Relaxed surfaces of ZnCu11Ga4 (Cmm2)

Miller indices refer to the conventional cell with roughly a = 8.4 Å, b = 10.5 Å, c = 4.5 Å. A slab's termination, or an adsorbate's site, needn't be the most stable one. Unless it was free, the lattice is the bulk crystal's, which may come from another functional.

A (001) slab (22 Cu, 8 Ga and 2 Zn atoms), relaxed in RPBE with the first 16 atoms held:
32
Lattice="6.8726 0 0 -1.4922 6.7086 0 0 0 21.8159" pbc="T T F"
Zn 0 0 5.837
Ga 4.736 1.713 5.851
Cu 2.69 3.354 5.918
Ga 0.644 4.995 5.851
Cu 2.391 0.819 6.521
Cu 0.28 2.512 6.521
Cu 5.1 4.197 6.521
Cu 2.989 5.89 6.521
Cu 5.821 0.844 8.144
Cu 3.735 2.516 8.108
Cu 1.645 4.192 8.108
Cu -0.44 5.865 8.144
Ga 1.365 1.703 8.845
Ga 4.015 5.006 8.845
Cu 3.436 0 8.881
Cu -0.746 3.354 8.881
Ga 4.737 1.713 10.466
Cu 2.69 3.354 10.486
Ga 0.644 4.996 10.466
Zn 0 0 10.563
Cu 2.391 0.833 11.155
Cu 0.294 2.515 11.155
Cu 5.086 4.194 11.155
Cu 2.989 5.875 11.155
Cu 5.817 0.847 12.841
Cu 3.727 2.523 12.804
Cu 1.654 4.186 12.804
Cu -0.437 5.862 12.841
Cu 3.436 0 13.364
Ga 1.348 1.681 13.446
Cu -0.746 3.354 13.364
Ga 4.032 5.028 13.446

A (001) slab with H added as an adsorbate (22 Cu, 8 Ga, 1 H and 2 Zn atoms), relaxed in RPBE with the first 16 atoms held:
33
Lattice="6.8726 0 0 -1.4922 6.7086 0 0 0 21.8159" pbc="T T F"
Zn 0 0 5.837
Ga 4.736 1.713 5.851
Cu 2.69 3.354 5.918
Ga 0.644 4.995 5.851
Cu 2.391 0.819 6.521
Cu 0.28 2.512 6.521
Cu 5.1 4.197 6.521
Cu 2.989 5.89 6.521
Cu 5.821 0.844 8.144
Cu 3.735 2.516 8.108
Cu 1.645 4.192 8.108
Cu -0.44 5.865 8.144
Ga 1.365 1.703 8.845
Ga 4.015 5.006 8.845
Cu 3.436 0 8.881
Cu -0.746 3.354 8.881
Ga 4.743 1.718 10.486
Cu 2.683 3.363 10.528
Ga 0.648 4.995 10.456
Zn -1.479 6.703 10.61
Cu 2.404 0.829 11.139
Cu 0.293 2.523 11.131
Cu 5.101 4.196 11.132
Cu 2.988 5.884 11.138
Cu 3.776 2.578 12.828
Cu 5.87 0.898 12.871
Cu 1.696 4.216 12.866
Cu -0.411 5.908 12.916
Cu 3.493 0.063 13.345
Ga 1.403 1.703 13.399
Cu -0.697 3.405 13.378
Ga 4.056 5.082 13.403
H 0.391 4.72 13.886

A (001) slab with H added as an adsorbate (22 Cu, 8 Ga, 1 H and 2 Zn atoms), relaxed in RPBE with the first 16 atoms held:
33
Lattice="6.8726 0 0 -1.4922 6.7086 0 0 0 21.8159" pbc="T T F"
Cu 3.436 0 5.921
Ga 1.348 1.681 5.855
Cu -0.746 3.354 5.921
Ga 4.032 5.028 5.855
Cu 5.821 0.844 6.492
Cu 3.726 2.523 6.521
Cu 1.654 4.185 6.521
Cu -0.44 5.865 6.492
Cu 2.398 0.825 8.12
Cu 0.285 2.52 8.12
Cu 5.095 4.189 8.12
Cu 2.982 5.883 8.12
Zn 0 0 8.822
Ga 4.737 1.713 8.874
Cu 2.69 3.354 8.881
Ga 0.643 4.996 8.874
Cu 3.422 0.011 10.529
Ga 1.355 1.698 10.488
Cu -0.74 3.349 10.528
Ga 4.01 5.009 10.519
Cu 5.828 0.833 11.12
Cu 3.729 2.51 11.145
Cu 1.633 4.191 11.145
Cu -0.46 5.877 11.12
Cu 5.047 4.13 12.832
Cu 2.924 5.834 12.833
Cu 2.348 0.781 12.872
Cu 0.239 2.472 12.87
Ga 4.711 1.654 13.404
Cu 2.642 3.307 13.379
Ga 0.578 4.968 13.402
Zn 5.296 6.617 13.437
H 1.572 1.975 13.862

A (001) slab with H added as an adsorbate (22 Cu, 8 Ga, 1 H and 2 Zn atoms), relaxed in RPBE with the first 16 atoms held:
33
Lattice="6.8726 0 0 -1.4922 6.7086 0 0 0 21.8159" pbc="T T F"
Zn 0 0 5.837
Ga 4.736 1.713 5.851
Cu 2.69 3.354 5.918
Ga 0.644 4.995 5.851
Cu 2.391 0.819 6.521
Cu 0.28 2.512 6.521
Cu 5.1 4.197 6.521
Cu 2.989 5.89 6.521
Cu 5.821 0.844 8.144
Cu 3.735 2.516 8.108
Cu 1.645 4.192 8.108
Cu -0.44 5.865 8.144
Ga 1.365 1.703 8.845
Ga 4.015 5.006 8.845
Cu 3.436 0 8.881
Cu -0.746 3.354 8.881
Ga 4.737 1.713 10.452
Cu 2.701 3.346 10.527
Ga 0.645 4.995 10.482
Zn 6.866 0.005 10.609
Cu 2.399 0.824 11.136
Cu 0.287 2.52 11.139
Cu 5.097 4.188 11.136
Cu 2.983 5.881 11.139
Cu 3.702 2.543 12.845
Cu 1.642 4.195 12.835
Cu 5.846 0.823 12.89
Cu -0.428 5.855 12.878
Cu 3.454 0.026 13.369
Ga 1.346 1.678 13.402
Cu 6.104 3.332 13.369
Ga 4.034 5.031 13.402
H 4.76 1.694 13.867

A (001) slab with CH3 added as an adsorbate (1 C, 22 Cu, 8 Ga, 3 H and 2 Zn atoms), relaxed in RPBE with the first 16 atoms held:
36
Lattice="6.8726 0 0 -1.4922 6.7086 0 0 0 21.8159" pbc="T T F"
Cu 3.436 0 5.921
Ga 1.348 1.681 5.855
Cu -0.746 3.354 5.921
Ga 4.032 5.028 5.855
Cu 5.821 0.844 6.492
Cu 3.726 2.523 6.521
Cu 1.654 4.185 6.521
Cu -0.44 5.865 6.492
Cu 2.398 0.825 8.12
Cu 0.285 2.52 8.12
Cu 5.095 4.189 8.12
Cu 2.982 5.883 8.12
Zn 0 0 8.822
Ga 4.737 1.713 8.874
Cu 2.69 3.354 8.881
Ga 0.643 4.996 8.874
Cu 3.434 0.006 10.452
Ga 1.367 1.705 10.49
Cu 6.12 3.355 10.452
Ga 4.013 5.005 10.49
Cu 1.625 4.209 11.135
Cu -0.451 5.874 11.096
Cu 5.81 0.852 11.21
Cu 3.784 2.477 11.291
Cu 2.388 0.837 12.769
Cu 0.242 2.521 12.763
Cu 5.082 4.196 12.767
Cu 2.973 5.925 12.764
Cu 2.632 3.401 13.33
Ga 0.623 5.012 13.422
Zn -1.489 6.705 13.422
Ga 4.68 1.758 13.795
C 4.736 1.721 15.831
H 4.513 0.705 16.181
H 5.734 2.023 16.174
H 3.986 2.418 16.225

A (001) slab with CH3 added as an adsorbate (1 C, 22 Cu, 8 Ga, 3 H and 2 Zn atoms), relaxed in RPBE with the first 16 atoms held:
36
Lattice="6.8726 0 0 -1.4922 6.7086 0 0 0 21.8159" pbc="T T F"
Zn 0 0 5.837
Ga 4.736 1.713 5.851
Cu 2.69 3.354 5.918
Ga 0.644 4.995 5.851
Cu 2.391 0.819 6.521
Cu 0.28 2.512 6.521
Cu 5.1 4.197 6.521
Cu 2.989 5.89 6.521
Cu 5.821 0.844 8.144
Cu 3.735 2.516 8.108
Cu 1.645 4.192 8.108
Cu -0.44 5.865 8.144
Ga 1.365 1.703 8.845
Ga 4.015 5.006 8.845
Cu 3.436 0 8.881
Cu -0.746 3.354 8.881
Cu 2.691 3.357 10.45
Ga 4.736 1.721 10.462
Ga 0.649 4.998 10.462
Zn 5.374 6.703 10.518
Cu 2.383 0.839 11.118
Cu 0.3 2.511 11.119
Cu 5.057 4.215 11.26
Cu 3.014 5.853 11.259
Cu 5.814 0.826 12.789
Cu 3.724 2.544 12.768
Cu 1.672 4.189 12.768
Cu -0.46 5.856 12.789
Cu 3.387 0.036 13.33
Cu -0.704 3.317 13.333
Ga 1.35 1.686 13.431
Ga 4.018 5.016 13.772
C 4.044 5.045 15.807
H 3.827 4.035 16.179
H 5.035 5.364 16.151
H 3.284 5.745 16.177

A (001) slab with CH3 added as an adsorbate (1 C, 22 Cu, 8 Ga, 3 H and 2 Zn atoms), relaxed in RPBE with the first 16 atoms held:
36
Lattice="6.8726 0 0 -1.4922 6.7086 0 0 0 21.8159" pbc="T T F"
Cu 3.436 0 5.921
Ga 1.348 1.681 5.855
Cu -0.746 3.354 5.921
Ga 4.032 5.028 5.855
Cu 5.821 0.844 6.492
Cu 3.726 2.523 6.521
Cu 1.654 4.185 6.521
Cu -0.44 5.865 6.492
Cu 2.398 0.825 8.12
Cu 0.285 2.52 8.12
Cu 5.095 4.189 8.12
Cu 2.982 5.883 8.12
Zn 0 0 8.822
Ga 4.737 1.713 8.874
Cu 2.69 3.354 8.881
Ga 0.643 4.996 8.874
Cu 3.437 0 10.456
Ga 1.356 1.69 10.493
Cu -0.746 3.355 10.456
Ga 4.025 5.019 10.491
Cu 3.742 2.511 11.124
Cu 1.639 4.198 11.124
Cu 5.858 0.815 11.248
Cu -0.476 5.895 11.248
Cu 2.391 0.814 12.764
Cu 0.276 2.51 12.764
Cu 5.105 4.201 12.762
Cu 2.993 5.895 12.763
Cu 2.691 3.355 13.334
Ga 4.71 1.738 13.405
Ga 0.674 4.975 13.406
Zn 5.377 6.704 13.92
C 0.014 0.006 15.945
H 5.887 0.261 16.323
H 0.739 0.755 16.288
H -1.191 5.723 16.318

A (001) slab (22 Cu, 8 Ga and 2 Zn atoms), relaxed in RPBE with the first 16 atoms held:
32
Lattice="6.8726 0 0 -1.4922 6.7086 0 0 0 21.8159" pbc="T T F"
Cu 3.436 0 5.921
Ga 1.348 1.681 5.855
Cu -0.746 3.354 5.921
Ga 4.032 5.028 5.855
Cu 5.821 0.844 6.492
Cu 3.726 2.523 6.521
Cu 1.654 4.185 6.521
Cu -0.44 5.865 6.492
Cu 2.398 0.825 8.12
Cu 0.285 2.52 8.12
Cu 5.095 4.189 8.12
Cu 2.982 5.883 8.12
Zn 0 0 8.822
Ga 4.737 1.713 8.874
Cu 2.69 3.354 8.881
Ga 0.643 4.996 8.874
Cu 3.428 0.006 10.493
Ga 1.352 1.704 10.513
Cu 6.119 3.361 10.493
Ga 4.01 5.02 10.513
Cu 5.82 0.844 11.135
Cu -0.456 5.878 11.128
Cu 3.74 2.512 11.173
Cu 1.63 4.205 11.17
Cu 2.38 0.831 12.812
Cu 0.267 2.516 12.814
Cu 5.087 4.205 12.81
Cu 2.983 5.903 12.815
Cu 2.679 3.363 13.377
Ga 0.633 5.004 13.446
Zn 6.864 0.006 13.474
Ga 4.722 1.724 13.464
